Relaxed surfaces of Fe2Co5Ni5 (C2/m)

Miller indices refer to the conventional cell with roughly a = 10.6 Å, b = 3.6 Å, c = 7.9 Å, beta = 116.3°. A slab's termination, or an adsorbate's site, needn't be the most stable one. Unless it was free, the lattice is the bulk crystal's, which may come from another functional.

A (311) slab (25 Co, 10 Fe and 25 Ni atoms, net moment 87.8 μB), relaxed in RPBE:
60
Lattice="7.5907 0 0 -0.0891 8.7102 0 0 0 22.4505" pbc="T T F"
Co 4.989 0.018 7.131
Ni 7.518 0.041 7.107
Ni 1.184 2.224 7.113
Co 3.678 2.209 7.134
Fe 6.246 2.211 7.131
Ni 2.437 4.394 7.1
Ni 4.953 4.398 7.131
Fe 1.131 6.583 7.134
Ni 6.179 6.572 7.122
Co 2.468 0.048 7.163
Co 7.503 4.399 7.166
Co 3.705 6.573 7.16
Co 2.432 1.493 9.121
Co 1.143 3.653 9.117
Fe 3.674 3.673 9.141
Co 4.935 5.856 9.149
Fe 6.172 8.037 9.143
Ni 4.966 1.501 9.163
Co 7.529 1.496 9.158
Ni 6.207 3.675 9.169
Ni 2.402 5.859 9.165
Ni 7.448 5.853 9.175
Co 1.126 8.047 9.152
Ni 3.631 8.029 9.157
Ni 1.165 0.782 11.226
Fe 3.705 0.785 11.237
Co 6.249 0.809 11.218
Ni 2.411 2.959 11.225
Co 7.452 2.957 11.189
Fe 1.117 5.132 11.214
Ni 3.657 5.136 11.225
Co 6.164 5.108 11.233
Co 2.367 7.314 11.225
Ni 4.892 7.305 11.213
Ni 7.432 7.323 11.238
Co 4.961 2.961 11.261
Ni 2.421 0.058 13.286
Ni 4.966 0.065 13.275
Co 7.478 0.062 13.302
Fe 1.149 2.245 13.309
Ni 6.206 2.243 13.281
Co 3.68 2.264 13.334
Co 2.391 4.424 13.329
Co 4.884 4.421 13.293
Ni 7.448 4.417 13.287
Ni 1.102 6.598 13.293
Co 3.607 6.581 13.298
Fe 6.152 6.591 13.308
Co 4.91 1.519 15.285
Ni 7.461 1.52 15.319
Co 1.145 3.709 15.317
Ni 3.639 3.693 15.337
Fe 6.167 3.706 15.319
Co 2.355 5.87 15.287
Ni 4.895 5.877 15.343
Co 7.425 5.9 15.319
Fe 3.602 8.044 15.316
Co 1.029 8.054 15.291
Ni 6.146 8.056 15.329
Ni 2.386 1.524 15.35

A (311) slab with H added as an adsorbate (25 Co, 10 Fe, 1 H and 25 Ni atoms, net moment 88.6 μB), relaxed in RPBE with the first 36 atoms held:
61
Lattice="7.5907 0 0 -0.0891 8.7102 0 0 0 22.4505" pbc="T T F"
Co 2.468 0.048 5.913
Co 4.989 0.018 5.881
Ni 7.518 0.041 5.857
Ni 1.184 2.224 5.863
Co 3.678 2.209 5.884
Fe 6.246 2.211 5.881
Ni 2.437 4.394 5.85
Ni 4.953 4.398 5.881
Co 7.503 4.399 5.916
Fe 1.131 6.583 5.884
Co 3.705 6.573 5.91
Ni 6.179 6.572 5.872
Co 2.432 1.493 7.871
Ni 4.966 1.501 7.913
Co 7.529 1.496 7.908
Co 1.143 3.653 7.867
Fe 3.674 3.673 7.891
Ni 6.207 3.675 7.919
Ni 2.402 5.859 7.915
Co 4.935 5.856 7.899
Ni 7.448 5.853 7.925
Co 1.126 8.047 7.902
Ni 3.631 8.029 7.907
Fe 6.172 8.037 7.893
Co 7.452 2.957 9.939
Ni 1.165 0.782 9.976
Fe 3.705 0.785 9.987
Co 6.249 0.809 9.968
Ni 2.411 2.959 9.975
Co 4.961 2.961 10.011
Fe 1.117 5.132 9.964
Ni 3.657 5.136 9.975
Co 6.164 5.108 9.983
Co 2.367 7.314 9.975
Ni 4.892 7.305 9.963
Ni 7.432 7.323 9.988
Ni 2.423 0.06 12.034
Ni 4.967 0.067 12.023
Co 7.479 0.064 12.05
Ni 6.207 2.247 12.033
Co 4.892 4.423 12.045
Ni 7.455 4.419 12.031
Ni 1.101 6.603 12.044
Co 3.606 6.581 12.048
Fe 1.15 2.249 12.059
Co 3.683 2.268 12.081
Co 2.397 4.426 12.079
Fe 6.156 6.592 12.059
Co 4.915 1.523 14.031
Co 2.36 5.873 14.033
Co 1.031 8.053 14.036
Ni 2.387 1.525 14.094
Ni 7.463 1.504 14.065
Co 1.144 3.695 14.089
Ni 3.64 3.693 14.077
Fe 6.169 3.711 14.086
Ni 4.881 5.885 14.092
Co 7.415 5.906 14.101
Fe 3.605 8.051 14.061
Ni 6.147 8.051 14.07
H 7.517 4.478 15.075

A (311) slab with H added as an adsorbate (25 Co, 10 Fe, 1 H and 25 Ni atoms, net moment 88.6 μB), relaxed in RPBE with the first 36 atoms held:
61
Lattice="7.5907 0 0 -0.0891 8.7102 0 0 0 22.4505" pbc="T T F"
Co 2.468 0.048 5.913
Co 4.989 0.018 5.881
Ni 7.518 0.041 5.857
Ni 1.184 2.224 5.863
Co 3.678 2.209 5.884
Fe 6.246 2.211 5.881
Ni 2.437 4.394 5.85
Ni 4.953 4.398 5.881
Co 7.503 4.399 5.916
Fe 1.131 6.583 5.884
Co 3.705 6.573 5.91
Ni 6.179 6.572 5.872
Co 2.432 1.493 7.871
Ni 4.966 1.501 7.913
Co 7.529 1.496 7.908
Co 1.143 3.653 7.867
Fe 3.674 3.673 7.891
Ni 6.207 3.675 7.919
Ni 2.402 5.859 7.915
Co 4.935 5.856 7.899
Ni 7.448 5.853 7.925
Co 1.126 8.047 7.902
Ni 3.631 8.029 7.907
Fe 6.172 8.037 7.893
Co 7.452 2.957 9.939
Ni 1.165 0.782 9.976
Fe 3.705 0.785 9.987
Co 6.249 0.809 9.968
Ni 2.411 2.959 9.975
Co 4.961 2.961 10.011
Fe 1.117 5.132 9.964
Ni 3.657 5.136 9.975
Co 6.164 5.108 9.983
Co 2.367 7.314 9.975
Ni 4.892 7.305 9.963
Ni 7.432 7.323 9.988
Ni 2.422 0.059 12.032
Ni 4.965 0.072 12.033
Co 7.479 0.064 12.046
Ni 6.209 2.244 12.028
Co 4.888 4.425 12.039
Ni 7.447 4.418 12.043
Ni 1.105 6.597 12.042
Co 3.606 6.584 12.044
Fe 1.15 2.246 12.055
Co 3.685 2.266 12.078
Co 2.4 4.422 12.089
Fe 6.154 6.595 12.056
Co 2.356 5.871 14.034
Co 1.03 8.052 14.034
Ni 2.381 1.514 14.088
Co 4.919 1.523 14.052
Ni 7.471 1.514 14.056
Co 1.138 3.706 14.061
Ni 3.635 3.697 14.114
Fe 6.175 3.71 14.081
Ni 4.896 5.888 14.081
Co 7.425 5.9 14.063
Fe 3.606 8.044 14.058
Ni 6.15 8.059 14.073
H 4.832 2.936 15.06

A (311) slab with O added as an adsorbate (25 Co, 10 Fe, 25 Ni and 1 O atoms, net moment 88.7 μB), relaxed in RPBE with the first 36 atoms held:
61
Lattice="7.5907 0 0 -0.0891 8.7102 0 0 0 22.4505" pbc="T T F"
Co 2.468 0.048 5.913
Co 4.989 0.018 5.881
Ni 7.518 0.041 5.857
Ni 1.184 2.224 5.863
Co 3.678 2.209 5.884
Fe 6.246 2.211 5.881
Ni 2.437 4.394 5.85
Ni 4.953 4.398 5.881
Co 7.503 4.399 5.916
Fe 1.131 6.583 5.884
Co 3.705 6.573 5.91
Ni 6.179 6.572 5.872
Co 2.432 1.493 7.871
Ni 4.966 1.501 7.913
Co 7.529 1.496 7.908
Co 1.143 3.653 7.867
Fe 3.674 3.673 7.891
Ni 6.207 3.675 7.919
Ni 2.402 5.859 7.915
Co 4.935 5.856 7.899
Ni 7.448 5.853 7.925
Co 1.126 8.047 7.902
Ni 3.631 8.029 7.907
Fe 6.172 8.037 7.893
Co 7.452 2.957 9.939
Ni 1.165 0.782 9.976
Fe 3.705 0.785 9.987
Co 6.249 0.809 9.968
Ni 2.411 2.959 9.975
Co 4.961 2.961 10.011
Fe 1.117 5.132 9.964
Ni 3.657 5.136 9.975
Co 6.164 5.108 9.983
Co 2.367 7.314 9.975
Ni 4.892 7.305 9.963
Ni 7.432 7.323 9.988
Ni 2.419 0.057 12.049
Ni 4.959 0.061 12.027
Co 7.483 0.061 12.05
Fe 1.144 2.247 12.044
Ni 6.204 2.244 12.022
Co 4.884 4.424 12.027
Ni 7.448 4.417 12.024
Fe 6.147 6.598 12.032
Co 3.686 2.265 12.072
Co 2.393 4.426 12.076
Ni 1.1 6.6 12.063
Co 3.595 6.58 12.06
Co 4.918 1.525 14.022
Co 1.143 3.714 14.05
Co 7.38 5.88 14.034
Ni 7.456 1.525 14.054
Ni 2.38 1.578 14.068
Ni 3.653 3.697 14.069
Fe 6.17 3.698 14.061
Co 2.327 5.829 14.119
Ni 4.921 5.859 14.058
Co 0.989 8.075 14.143
Fe 3.64 8.079 14.135
Ni 6.147 8.061 14.057
O 2.345 7.344 15.256

A (311) slab with O added as an adsorbate (25 Co, 10 Fe, 25 Ni and 1 O atoms, net moment 88.8 μB), relaxed in RPBE with the first 36 atoms held:
61
Lattice="7.5907 0 0 -0.0891 8.7102 0 0 0 22.4505" pbc="T T F"
Co 2.468 0.048 5.913
Co 4.989 0.018 5.881
Ni 7.518 0.041 5.857
Ni 1.184 2.224 5.863
Co 3.678 2.209 5.884
Fe 6.246 2.211 5.881
Ni 2.437 4.394 5.85
Ni 4.953 4.398 5.881
Co 7.503 4.399 5.916
Fe 1.131 6.583 5.884
Co 3.705 6.573 5.91
Ni 6.179 6.572 5.872
Co 2.432 1.493 7.871
Ni 4.966 1.501 7.913
Co 7.529 1.496 7.908
Co 1.143 3.653 7.867
Fe 3.674 3.673 7.891
Ni 6.207 3.675 7.919
Ni 2.402 5.859 7.915
Co 4.935 5.856 7.899
Ni 7.448 5.853 7.925
Co 1.126 8.047 7.902
Ni 3.631 8.029 7.907
Fe 6.172 8.037 7.893
Co 7.452 2.957 9.939
Ni 1.165 0.782 9.976
Fe 3.705 0.785 9.987
Co 6.249 0.809 9.968
Ni 2.411 2.959 9.975
Co 4.961 2.961 10.011
Fe 1.117 5.132 9.964
Ni 3.657 5.136 9.975
Co 6.164 5.108 9.983
Co 2.367 7.314 9.975
Ni 4.892 7.305 9.963
Ni 7.432 7.323 9.988
Ni 2.424 0.062 12.027
Ni 4.968 0.065 12.016
Co 7.481 0.063 12.04
Ni 6.206 2.252 12.033
Co 4.887 4.42 12.041
Ni 1.1 6.599 12.049
Co 3.608 6.584 12.033
Fe 1.152 2.257 12.064
Co 3.684 2.267 12.068
Co 2.387 4.426 12.083
Ni 7.448 4.415 12.051
Fe 6.166 6.588 12.063
Co 4.904 1.519 14.019
Ni 7.464 1.48 14.045
Co 2.392 5.891 14.017
Co 1.035 8.068 14.028
Ni 2.395 1.521 14.085
Ni 3.636 3.686 14.066
Ni 4.865 5.894 14.062
Fe 3.605 8.057 14.055
Ni 6.14 8.06 14.056
Co 1.183 3.677 14.162
Fe 6.126 3.672 14.153
Co 7.451 5.965 14.152
O 7.428 4.431 15.257

A (311) slab with O added as an adsorbate (25 Co, 10 Fe, 25 Ni and 1 O atoms, net moment 88.6 μB), relaxed in RPBE with the first 36 atoms held:
61
Lattice="7.5907 0 0 -0.0891 8.7102 0 0 0 22.4505" pbc="T T F"
Co 2.468 0.048 5.913
Co 4.989 0.018 5.881
Ni 7.518 0.041 5.857
Ni 1.184 2.224 5.863
Co 3.678 2.209 5.884
Fe 6.246 2.211 5.881
Ni 2.437 4.394 5.85
Ni 4.953 4.398 5.881
Co 7.503 4.399 5.916
Fe 1.131 6.583 5.884
Co 3.705 6.573 5.91
Ni 6.179 6.572 5.872
Co 2.432 1.493 7.871
Ni 4.966 1.501 7.913
Co 7.529 1.496 7.908
Co 1.143 3.653 7.867
Fe 3.674 3.673 7.891
Ni 6.207 3.675 7.919
Ni 2.402 5.859 7.915
Co 4.935 5.856 7.899
Ni 7.448 5.853 7.925
Co 1.126 8.047 7.902
Ni 3.631 8.029 7.907
Fe 6.172 8.037 7.893
Co 7.452 2.957 9.939
Ni 1.165 0.782 9.976
Fe 3.705 0.785 9.987
Co 6.249 0.809 9.968
Ni 2.411 2.959 9.975
Co 4.961 2.961 10.011
Fe 1.117 5.132 9.964
Ni 3.657 5.136 9.975
Co 6.164 5.108 9.983
Co 2.367 7.314 9.975
Ni 4.892 7.305 9.963
Ni 7.432 7.323 9.988
Ni 2.423 0.056 12.023
Ni 4.966 0.072 12.034
Co 7.478 0.063 12.037
Fe 1.146 2.249 12.037
Ni 6.196 2.248 12.041
Ni 7.449 4.42 12.041
Ni 1.107 6.596 12.033
Co 3.606 6.583 12.041
Fe 6.158 6.596 12.047
Co 3.684 2.265 12.088
Co 2.408 4.418 12.086
Co 4.892 4.421 12.056
Ni 7.49 1.505 14.037
Co 1.145 3.71 14.046
Co 2.35 5.88 14.028
Fe 3.601 8.048 14.05
Co 1.031 8.051 14.027
Ni 2.352 1.503 14.064
Co 4.909 1.493 14.105
Ni 4.9 5.921 14.07
Co 7.435 5.907 14.056
Ni 6.156 8.06 14.062
Ni 3.605 3.724 14.174
Fe 6.215 3.735 14.152
O 4.961 2.953 15.284
